Relaxed crystal structures

CaBiO3 (P21/c), relaxed in r2SCAN:
{"group": "P2_1/c", "cell": {"a": 5.744, "b": 6.015, "c": 10.08, "beta": 124.4}, "sites": [["Ca", "4e", 0.2279, 0.0565, 0.7443], ["Bi", "2a", 0, 0, 0], ["Bi", "2d", 0.5, 0, 0.5], ["O", "4e", 0.1396, 0.1805, 0.4396], ["O", "4e", 0.2457, 0.7087, 0.4212], ["O", "4e", 0.397, 0.0693, 0.265]]}
